Relaxed structures from a DFT study of interstitial H in amorphous In-Ga-Zn oxide (In:Ga:Zn = 4:1:1)

They can include metastable forms and reference structures, such as a clean host or a free molecule. Learned potentials proposed many of the starting structures, and made any amorphous part.

A periodic cell (Ga12HIn48O102Zn12, charge -1), relaxed in r2SCAN:
175
Lattice="13.239 0 0 0 13.239 0 0 0 13.239" pbc="T T T"
O 6.924 5.394 0.261
O 10.671 10.972 0.327
O 11.08 5.06 0.485
O 8.95 7.45 0.472
O 5.868 8.211 0.648
O 1.677 1.961 0.725
In 0.693 3.885 0.795
O 3.342 9.986 0.796
O 6.906 11.526 0.845
O 3.912 13.211 0.77
In 3.743 7.884 1.002
O 11.769 8.335 0.953
Zn 8.62 1.981 1.062
In 5.23 4.407 1.104
O 0.433 6.003 1.118
Ga 11.876 6.554 1.07
In 4.798 11.374 1.108
O 8.966 0.036 1.173
In 13.027 0.902 1.384
In 0.183 9.534 1.491
O 6.883 2.657 1.777
O 3.648 5.805 1.776
In 7.338 7.033 1.802
O 8.931 5.246 2.14
In 2.869 0.98 2.242
O 4.316 2.755 2.151
O 12.555 2.832 2.192
O 1.56 8.27 2.32
In 10.746 11.607 2.268
Ga 7.775 12.294 2.269
O 1.192 12.957 2.398
In 10.78 4.189 2.478
O 11.617 0.128 2.728
O 9.431 2.554 2.853
O 6.159 5.471 2.879
Ga 5.804 1.709 2.967
O 11.681 6.106 2.985
O 12.454 10.623 2.96
O 4.172 8.2 3.059
O 4.93 11.009 3.145
O 8.957 11.134 3.074
Zn 3.036 3.724 3.224
O 1.245 4.444 3.171
In 0.848 6.472 3.235
In 7.721 4.059 3.333
O 7.369 8.46 3.362
O 6.894 0.062 3.547
O 4.439 0.546 3.66
In 4.399 6.229 3.863
In 10.797 1.511 4.095
O 2.224 2.044 4.08
In 2.489 8.954 4.132
In 0.241 12.41 4.149
In 5.573 9.207 4.23
In 0.203 3.015 4.299
Ga 5.496 12.171 4.442
O 6.618 2.51 4.532
Ga 11.246 7.131 4.455
O 11.285 3.635 4.583
O 13.005 7.733 4.556
O 10.456 8.809 4.642
In 8.519 9.709 4.552
O 3.967 4.363 4.767
O 2.378 6.85 4.8
O 1.233 10.452 4.79
O 12.736 1.144 4.929
In 12.478 9.707 5.031
O 8.251 5.114 5.069
O 6.696 10.816 5.138
O 9.633 0.276 5.24
Ga 3.29 0.795 5.163
O 5.408 7.302 5.396
In 7.838 1.15 5.634
O 3.822 9.696 5.555
O 12.084 11.668 5.594
O 1.795 13.001 5.572
Zn 5.365 3.405 5.682
O 4.363 12.556 5.92
O 10.768 6.552 6.149
In 9.912 4.574 6.19
Zn 2.621 11.168 6.226
Zn 2.791 3.525 6.255
O 4.064 1.994 6.408
O 0.879 3.075 6.425
In 7.003 6.237 6.364
O 9.121 10.567 6.432
O 7.975 8.113 6.538
Ga 2.159 6.488 6.635
In 10.422 12.192 6.71
In 0.566 0.901 6.843
O 8.804 2.683 6.804
O 0.428 5.859 6.951
Zn 4.532 8.423 6.96
In 9.944 8.634 7.018
O 6.925 13.152 7.014
O 6.041 4.385 7.13
O 12.101 8.964 7.073
Zn 7.162 11.109 7.095
O 3.061 5.055 7.308
Zn 12.311 7.059 7.41
O 11.402 3.853 7.533
Ga 13.21 4.205 7.635
O 2.727 7.906 7.64
In 4.944 0.482 7.685
O 11.995 0.682 7.759
O 5.701 9.846 7.813
O 1.513 11.242 7.855
O 8.668 5.301 7.952
In 10.425 2.129 8.148
O 5.752 6.941 8.087
O 9.595 0.161 8.325
O 2.019 0.939 8.338
In 7.48 3.538 8.456
In 13.043 10.294 8.506
O 11.005 11.005 8.524
In 7.089 8.437 8.602
In 4.621 5.231 8.65
O 6.233 1.701 8.931
O 9.169 8.415 9.046
O 7.716 11.307 9.108
O 11.54 6.853 9.197
O 4.307 12.445 9.162
In 7.764 0.221 9.317
O 0.475 3.881 9.352
Zn 1.914 2.519 9.461
In 2.123 12.396 9.515
In 11.38 12.914 9.537
In 9.675 6.031 9.613
O 8.903 2.459 9.66
In 2.499 7.991 9.739
O 0.476 8.677 9.721
In 5.127 10.621 9.747
O 3.513 3.507 9.866
O 6.164 4.339 9.939
In 9.438 10.331 9.984
O 3.289 6.151 10.095
O 13.125 11.844 10.123
O 3.181 9.861 10.176
O 6.316 9.039 10.426
O 11.355 1.621 10.514
Zn 5.222 2.66 10.483
Ga 12.254 7.92 10.542
O 10.74 4.445 10.601
O 1.336 1.461 11.007
Ga 9.973 2.853 11.144
In 12.759 4.664 11.051
O 10.299 12.018 11.1
O 8.429 5.95 11.226
O 11.167 9.273 11.203
Ga 3.159 4.716 11.271
H 5.37 7.165 11.251
O 7.548 0.04 11.404
In 6.309 5.773 11.526
O 2.417 12.195 11.546
O 4.668 1.294 11.635
Ga 12.871 1.546 11.629
O 12.733 6.656 11.774
Zn 5.691 12.984 11.807
O 8.52 10.085 12.027
O 5.234 11.105 11.987
In 12.207 11.352 12.026
O 1.558 4.782 12.17
In 2.526 10.213 12.16
O 4.625 4.427 12.327
In 2.811 0.815 12.373
O 2.58 7.968 12.381
In 6.56 9.454 12.42
O 12.631 3.131 12.508
In 8.781 12.142 12.633
Zn 1.245 6.714 12.687
O 12.528 0.129 12.782
O 9.188 3.045 12.775
O 0.509 10.288 12.884
In 10.082 8.982 13.047
In 9.048 5.249 13.143

A periodic cell (Ga12HIn48O102Zn12, charge -1), relaxed in HSE06:
175
Lattice="13.239 0 0 0 13.239 0 0 0 13.239" pbc="T T T"
O 6.934 5.398 0.265
O 10.684 10.96 0.329
O 11.075 5.054 0.507
O 8.976 7.446 0.487
O 5.884 8.207 0.606
O 1.67 1.96 0.738
In 0.681 3.873 0.787
O 3.385 9.991 0.767
O 6.869 11.537 0.843
O 3.869 13.212 0.78
O 11.775 8.313 0.927
In 3.772 7.895 1.001
O 8.945 0.032 1.141
Zn 8.621 1.989 1.063
In 5.231 4.432 1.115
O 0.419 5.979 1.14
Ga 11.863 6.54 1.108
In 4.781 11.402 1.125
In 13.037 0.898 1.412
In 0.159 9.517 1.49
O 6.887 2.67 1.798
O 3.675 5.824 1.794
In 7.342 7.053 1.783
In 2.865 1.01 2.248
O 4.321 2.779 2.158
O 12.569 2.834 2.195
O 8.939 5.234 2.151
Ga 7.768 12.299 2.247
In 10.755 11.603 2.261
O 1.527 8.285 2.353
O 1.193 12.986 2.445
In 10.78 4.18 2.492
O 11.596 0.131 2.713
O 9.443 2.552 2.851
O 6.177 5.498 2.873
Ga 5.804 1.723 2.977
O 11.66 6.106 3
O 12.448 10.617 2.952
O 4.158 8.213 3.059
O 4.923 11.019 3.146
O 8.961 11.15 3.051
Zn 3.038 3.74 3.246
O 1.242 4.462 3.22
In 7.717 4.072 3.333
In 0.843 6.478 3.25
O 7.362 8.482 3.342
O 6.883 0.059 3.526
O 4.434 0.564 3.653
In 4.412 6.243 3.859
In 10.803 1.507 4.088
O 2.231 2.055 4.094
In 2.479 8.951 4.144
In 5.567 9.216 4.213
In 0.252 12.405 4.175
In 0.2 3.017 4.297
Ga 5.504 12.175 4.434
O 6.626 2.509 4.541
Ga 11.23 7.136 4.461
In 8.52 9.726 4.521
O 11.284 3.62 4.579
O 12.986 7.731 4.563
O 10.441 8.81 4.629
O 3.989 4.384 4.773
O 2.375 6.857 4.806
O 1.217 10.445 4.799
O 12.741 1.147 4.918
In 12.46 9.705 5.024
O 8.235 5.098 5.085
O 6.695 10.805 5.12
Ga 3.29 0.794 5.163
O 9.642 0.303 5.255
O 5.419 7.313 5.38
O 3.815 9.7 5.543
In 7.849 1.164 5.634
O 12.061 11.665 5.569
O 1.789 13.015 5.599
Zn 5.37 3.405 5.696
O 4.366 12.561 5.899
O 10.751 6.545 6.142
In 9.901 4.576 6.196
Zn 2.603 11.163 6.232
Zn 2.799 3.525 6.26
O 4.065 1.981 6.418
O 0.876 3.089 6.42
In 6.995 6.242 6.365
O 9.122 10.568 6.402
Ga 2.164 6.477 6.636
O 7.971 8.096 6.561
In 10.415 12.189 6.702
In 0.552 0.935 6.84
O 8.798 2.685 6.809
Zn 4.545 8.433 6.944
O 0.434 5.873 6.992
In 9.918 8.646 7.022
O 6.926 13.15 6.97
O 6.049 4.39 7.141
O 12.066 8.973 7.063
Zn 7.166 11.1 7.088
O 3.078 5.055 7.314
Zn 12.287 7.063 7.399
O 11.4 3.843 7.515
Ga 13.204 4.209 7.634
O 2.742 7.897 7.625
In 4.97 0.454 7.662
O 11.993 0.701 7.763
O 5.707 9.846 7.828
O 1.506 11.204 7.878
O 8.68 5.276 7.97
In 10.417 2.129 8.128
O 5.758 6.939 8.08
O 9.603 0.167 8.316
O 1.954 0.941 8.364
In 7.478 3.532 8.458
In 13.022 10.29 8.506
O 11.008 11.025 8.511
In 7.077 8.433 8.622
In 4.628 5.245 8.665
O 6.247 1.666 8.921
O 9.147 8.47 9.037
O 7.747 11.334 9.092
O 4.275 12.418 9.104
O 11.491 6.875 9.183
In 7.786 0.217 9.316
O 0.467 3.879 9.346
Zn 1.902 2.518 9.496
In 2.105 12.398 9.498
In 11.383 12.918 9.528
O 8.922 2.464 9.647
In 9.694 5.966 9.625
In 2.474 7.982 9.694
O 0.457 8.66 9.689
In 5.088 10.614 9.751
O 3.505 3.515 9.889
O 6.158 4.313 9.933
In 9.436 10.344 9.98
O 3.284 6.167 10.102
O 13.106 11.838 10.127
O 3.185 9.804 10.21
O 6.32 9.076 10.429
Zn 5.203 2.631 10.457
Ga 12.241 7.906 10.528
O 11.354 1.586 10.55
O 10.78 4.409 10.581
O 1.333 1.46 11.046
Ga 9.984 2.841 11.142
In 12.784 4.644 11.051
H 5.482 7.14 11.093
O 10.317 12.004 11.095
O 8.466 5.897 11.239
O 11.166 9.256 11.207
Ga 3.174 4.733 11.285
O 7.584 0.047 11.396
In 6.34 5.744 11.528
O 2.414 12.17 11.516
O 4.658 1.28 11.637
Ga 12.868 1.531 11.658
O 12.766 6.633 11.723
Zn 5.732 13.003 11.816
O 8.523 10.099 12.043
O 5.247 11.135 11.952
In 12.216 11.357 12.032
O 1.573 4.768 12.186
In 2.511 10.194 12.166
O 4.635 4.472 12.345
In 2.808 0.779 12.368
In 6.55 9.503 12.414
O 12.638 3.131 12.506
O 2.567 7.962 12.457
In 8.81 12.147 12.614
Zn 1.237 6.694 12.704
O 12.545 0.12 12.816
O 9.195 3.045 12.765
O 0.508 10.302 12.907
In 10.084 8.979 13.037
In 9.052 5.237 13.167

A periodic cell (Ga12HIn48O102Zn12, charge -1), relaxed in r2SCAN:
175
Lattice="13.239 0 0 0 13.239 0 0 0 13.239" pbc="T T T"
O 6.964 5.465 0.235
O 10.598 11 0.334
O 8.896 7.51 0.368
O 3.417 9.933 0.455
O 11.096 5.067 0.6
Ga 12.083 6.578 0.589
O 1.703 1.969 0.689
O 5.943 8.26 0.69
O 6.838 11.548 0.745
O 3.872 13.125 0.737
In 0.686 3.909 0.771
In 3.837 7.918 0.88
O 11.763 8.318 1
Zn 8.696 1.991 1.09
In 5.44 4.215 1.068
O 0.554 6.029 1.112
In 4.763 11.307 1.083
O 8.936 0.022 1.152
In 13.027 0.935 1.398
H 3.017 5.645 1.376
In 0.075 9.587 1.595
O 6.93 2.665 1.793
In 7.392 7.03 1.828
O 3.644 5.22 1.98
O 4.392 2.603 2.136
In 2.88 0.948 2.224
O 12.576 2.873 2.174
O 8.903 5.342 2.182
Ga 7.709 12.274 2.197
In 10.664 11.712 2.251
O 1.448 8.338 2.415
O 1.169 12.978 2.414
In 10.81 4.34 2.564
O 11.565 0.208 2.712
O 9.455 2.652 2.843
O 6.138 5.433 2.859
Ga 5.832 1.641 2.986
O 4.129 8.064 3.001
O 12.339 10.718 3.036
O 8.883 11.12 3.016
O 4.901 10.928 3.112
Zn 3.059 3.661 3.207
O 1.251 4.484 3.217
O 11.775 6.1 3.19
In 0.7 6.493 3.273
In 7.749 4.072 3.372
O 7.362 8.436 3.4
O 6.829 0.006 3.477
O 4.405 0.463 3.677
In 4.414 6.167 3.944
In 10.774 1.575 4.107
O 2.223 2.036 4.061
In 2.438 8.897 4.187
In 5.534 9.14 4.196
In 0.231 12.441 4.177
In 0.194 3.064 4.276
Ga 5.448 12.111 4.431
O 6.655 2.457 4.549
In 8.503 9.74 4.536
O 11.263 3.645 4.635
Ga 11.306 7.142 4.611
O 13.046 7.823 4.688
O 10.418 8.8 4.667
O 3.997 4.296 4.785
O 2.382 6.791 4.788
O 1.234 10.484 4.806
O 12.725 1.186 4.907
In 12.426 9.769 5.05
O 8.25 5.116 5.113
O 9.604 0.287 5.207
Ga 3.273 0.781 5.157
O 6.632 10.767 5.177
O 5.424 7.281 5.404
O 3.829 9.643 5.563
O 1.766 13.041 5.602
Zn 5.407 3.371 5.705
O 12.131 11.73 5.71
In 7.864 1.185 5.76
O 4.34 12.512 5.935
Zn 2.791 3.516 6.237
In 9.93 4.632 6.248
Zn 2.615 11.186 6.222
O 10.751 6.603 6.288
O 4.074 1.979 6.387
O 0.856 3.167 6.395
In 7.017 6.238 6.405
O 9.103 10.57 6.422
Ga 2.137 6.462 6.613
O 7.898 8.132 6.677
In 10.383 12.215 6.703
In 0.529 1.009 6.808
O 8.816 2.73 6.867
O 0.384 5.974 6.974
Zn 4.573 8.381 6.99
In 9.902 8.567 6.989
O 11.988 9.055 7.056
Zn 7.19 11.02 7.143
O 6.932 13.113 7.066
O 6.052 4.368 7.158
O 3.009 5.025 7.351
O 11.413 3.889 7.56
Ga 13.201 4.306 7.621
O 2.767 7.859 7.608
In 4.948 0.501 7.659
O 12.008 0.767 7.8
Zn 12.536 7.323 7.763
O 1.561 11.294 7.886
O 8.685 5.353 8.026
O 5.735 9.743 8.042
O 5.731 6.922 8.07
In 10.442 2.194 8.226
O 9.59 0.207 8.297
O 1.985 1.095 8.291
In 13.017 10.413 8.393
In 7.505 3.601 8.526
O 11.002 11.096 8.52
In 4.604 5.236 8.644
In 7.108 8.288 8.803
O 6.226 1.723 8.93
O 9.236 8.377 9.106
O 7.767 11.245 9.127
O 4.204 12.532 9.117
O 0.353 8.567 9.209
In 7.772 0.207 9.304
O 0.515 4.002 9.336
Zn 1.895 2.624 9.476
O 11.774 6.748 9.463
In 2.009 12.599 9.494
In 11.387 12.964 9.538
O 8.866 2.435 9.7
In 9.817 6.076 9.653
In 2.371 7.952 9.66
In 4.94 10.701 9.7
O 3.521 3.554 9.939
In 9.545 10.328 9.949
O 6.144 4.413 9.976
O 13.138 11.871 10.133
O 3.534 6.301 10.215
O 3.238 9.697 10.254
Zn 5.226 2.646 10.449
O 11.344 1.639 10.522
O 10.758 4.361 10.52
O 6.404 7.954 10.799
Ga 12.617 8.017 10.766
O 1.336 1.404 10.946
In 12.736 4.802 10.98
O 10.301 12.053 11.087
Ga 9.943 2.859 11.168
O 8.51 5.832 11.212
Ga 3.227 4.817 11.297
O 11.38 9.369 11.258
O 7.583 0.097 11.389
In 6.402 5.912 11.486
O 2.524 12.173 11.453
Ga 12.879 1.61 11.613
O 1.25 8.208 11.599
O 4.706 1.31 11.683
O 5.549 11.023 11.668
Zn 5.734 12.977 11.78
O 8.571 10.056 11.927
O 12.342 6.612 11.978
In 2.223 10.201 12.034
In 12.161 11.426 12.061
O 1.611 4.953 12.15
In 2.815 0.788 12.355
O 12.718 3.232 12.42
O 4.705 4.698 12.374
In 6.665 9.34 12.353
In 8.764 12.125 12.586
O 12.495 0.222 12.781
O 9.207 3.069 12.81
Zn 1.771 6.835 12.896
In 10.146 8.982 13.019
O 0.476 10.626 13.142
In 9.098 5.284 13.171

A periodic cell (Ga12HIn48O102Zn12, charge -1), relaxed in HSE06:
175
Lattice="13.239 0 0 0 13.239 0 0 0 13.239" pbc="T T T"
O 6.977 5.473 0.246
O 10.614 11 0.33
O 8.928 7.511 0.385
O 3.461 9.928 0.415
O 11.09 5.074 0.609
Ga 12.107 6.56 0.575
O 1.701 1.971 0.688
In 0.7 3.895 0.725
O 5.975 8.281 0.671
O 6.732 11.666 0.71
O 3.782 13.102 0.759
In 3.879 7.923 0.872
O 11.782 8.302 0.965
O 8.921 0.032 1.104
Zn 8.694 2.013 1.083
In 5.444 4.238 1.092
O 0.561 5.992 1.131
In 4.708 11.325 1.145
In 13.026 0.95 1.416
H 3.034 5.669 1.41
In 0.057 9.58 1.594
O 6.927 2.69 1.813
In 7.406 7.052 1.821
O 3.645 5.219 2.005
O 4.394 2.615 2.145
Ga 7.684 12.309 2.143
In 2.864 0.983 2.232
O 12.618 2.902 2.167
O 8.909 5.355 2.199
In 10.666 11.725 2.239
O 1.416 8.348 2.442
O 1.152 13.016 2.45
In 10.818 4.353 2.568
O 11.521 0.239 2.675
O 9.466 2.672 2.831
O 6.148 5.459 2.857
O 8.862 11.143 2.948
Ga 5.826 1.655 2.998
O 4.132 8.073 3.003
O 12.328 10.723 3.019
O 4.871 10.92 3.14
Zn 3.053 3.679 3.234
O 11.768 6.107 3.199
O 1.257 4.525 3.343
In 0.687 6.502 3.293
O 6.805 0.006 3.444
In 7.751 4.09 3.37
O 7.36 8.459 3.393
O 4.392 0.472 3.67
In 4.415 6.18 3.947
In 10.769 1.582 4.097
O 2.227 2.046 4.075
In 2.439 8.901 4.189
In 5.534 9.138 4.209
In 0.241 12.438 4.196
In 0.182 3.072 4.282
Ga 5.449 12.118 4.425
In 8.51 9.781 4.483
O 6.663 2.453 4.558
O 11.255 3.638 4.625
Ga 11.287 7.155 4.605
O 13.022 7.83 4.695
O 10.402 8.811 4.653
O 4.023 4.314 4.793
O 2.388 6.822 4.813
O 1.223 10.483 4.801
O 12.721 1.191 4.89
In 12.415 9.772 5.045
O 8.231 5.096 5.133
O 9.606 0.316 5.216
Ga 3.27 0.78 5.156
O 6.636 10.765 5.158
O 5.433 7.282 5.401
O 3.822 9.634 5.568
O 1.757 13.054 5.621
Zn 5.411 3.366 5.719
O 12.093 11.731 5.664
In 7.876 1.209 5.775
O 4.339 12.516 5.918
Zn 2.789 3.521 6.224
Zn 2.598 11.182 6.226
In 9.92 4.64 6.257
O 10.721 6.609 6.271
O 4.07 1.97 6.395
O 0.85 3.17 6.399
In 7.004 6.231 6.411
O 9.104 10.569 6.382
Ga 2.145 6.462 6.629
O 7.891 8.102 6.713
In 10.372 12.213 6.693
In 0.511 1.034 6.8
O 8.815 2.74 6.878
O 0.393 5.982 7.006
Zn 4.573 8.376 6.998
In 9.879 8.573 6.975
O 6.931 13.122 7.032
O 11.963 9.059 7.053
Zn 7.201 11.013 7.133
O 6.06 4.36 7.177
O 3.023 5.02 7.352
O 11.413 3.883 7.54
In 4.969 0.489 7.636
Ga 13.198 4.309 7.62
O 2.777 7.843 7.638
O 12.002 0.784 7.8
Zn 12.52 7.328 7.769
O 1.528 11.268 7.889
O 8.694 5.338 8.048
O 5.727 6.905 8.072
O 5.75 9.737 8.066
In 10.439 2.199 8.214
O 9.596 0.217 8.283
O 1.914 1.094 8.315
In 12.998 10.392 8.409
In 7.507 3.599 8.539
O 11.004 11.108 8.505
In 4.606 5.227 8.655
In 7.103 8.266 8.807
O 6.238 1.691 8.929
O 4.152 12.512 9.034
O 9.221 8.41 9.099
O 7.814 11.275 9.093
O 0.347 8.557 9.219
In 7.788 0.199 9.296
O 0.511 4.008 9.335
Zn 1.884 2.62 9.505
O 11.739 6.771 9.468
In 1.982 12.59 9.468
In 11.389 12.966 9.522
O 8.881 2.442 9.689
In 9.82 6.055 9.661
In 2.367 7.933 9.675
In 4.885 10.712 9.668
In 9.543 10.335 9.937
O 3.529 3.525 9.969
O 6.143 4.394 9.983
O 13.12 11.871 10.131
O 3.517 6.272 10.212
O 3.243 9.663 10.267
O 11.342 1.611 10.547
Zn 5.224 2.592 10.452
O 10.777 4.342 10.492
O 6.44 7.902 10.802
Ga 12.616 8.005 10.773
O 1.339 1.402 10.983
In 12.736 4.778 10.972
O 10.334 12.028 11.073
Ga 9.951 2.858 11.162
O 8.538 5.811 11.228
Ga 3.256 4.798 11.315
O 11.389 9.354 11.274
O 7.635 0.093 11.374
O 2.508 12.149 11.413
In 6.436 5.876 11.492
Ga 12.877 1.589 11.631
O 1.259 8.197 11.6
O 5.595 11.003 11.578
O 4.728 1.242 11.699
O 8.569 10.069 11.942
Zn 5.816 12.938 11.861
O 12.389 6.577 11.967
In 2.227 10.188 12.031
In 12.183 11.421 12.059
O 1.646 4.928 12.172
In 2.824 0.747 12.341
In 6.651 9.338 12.304
O 12.717 3.226 12.405
O 4.734 4.694 12.391
In 8.818 12.133 12.557
O 12.51 0.211 12.808
O 9.213 3.084 12.797
Zn 1.791 6.821 12.904
In 10.15 8.987 13.017
O 0.483 10.604 13.141
In 9.103 5.29 13.193
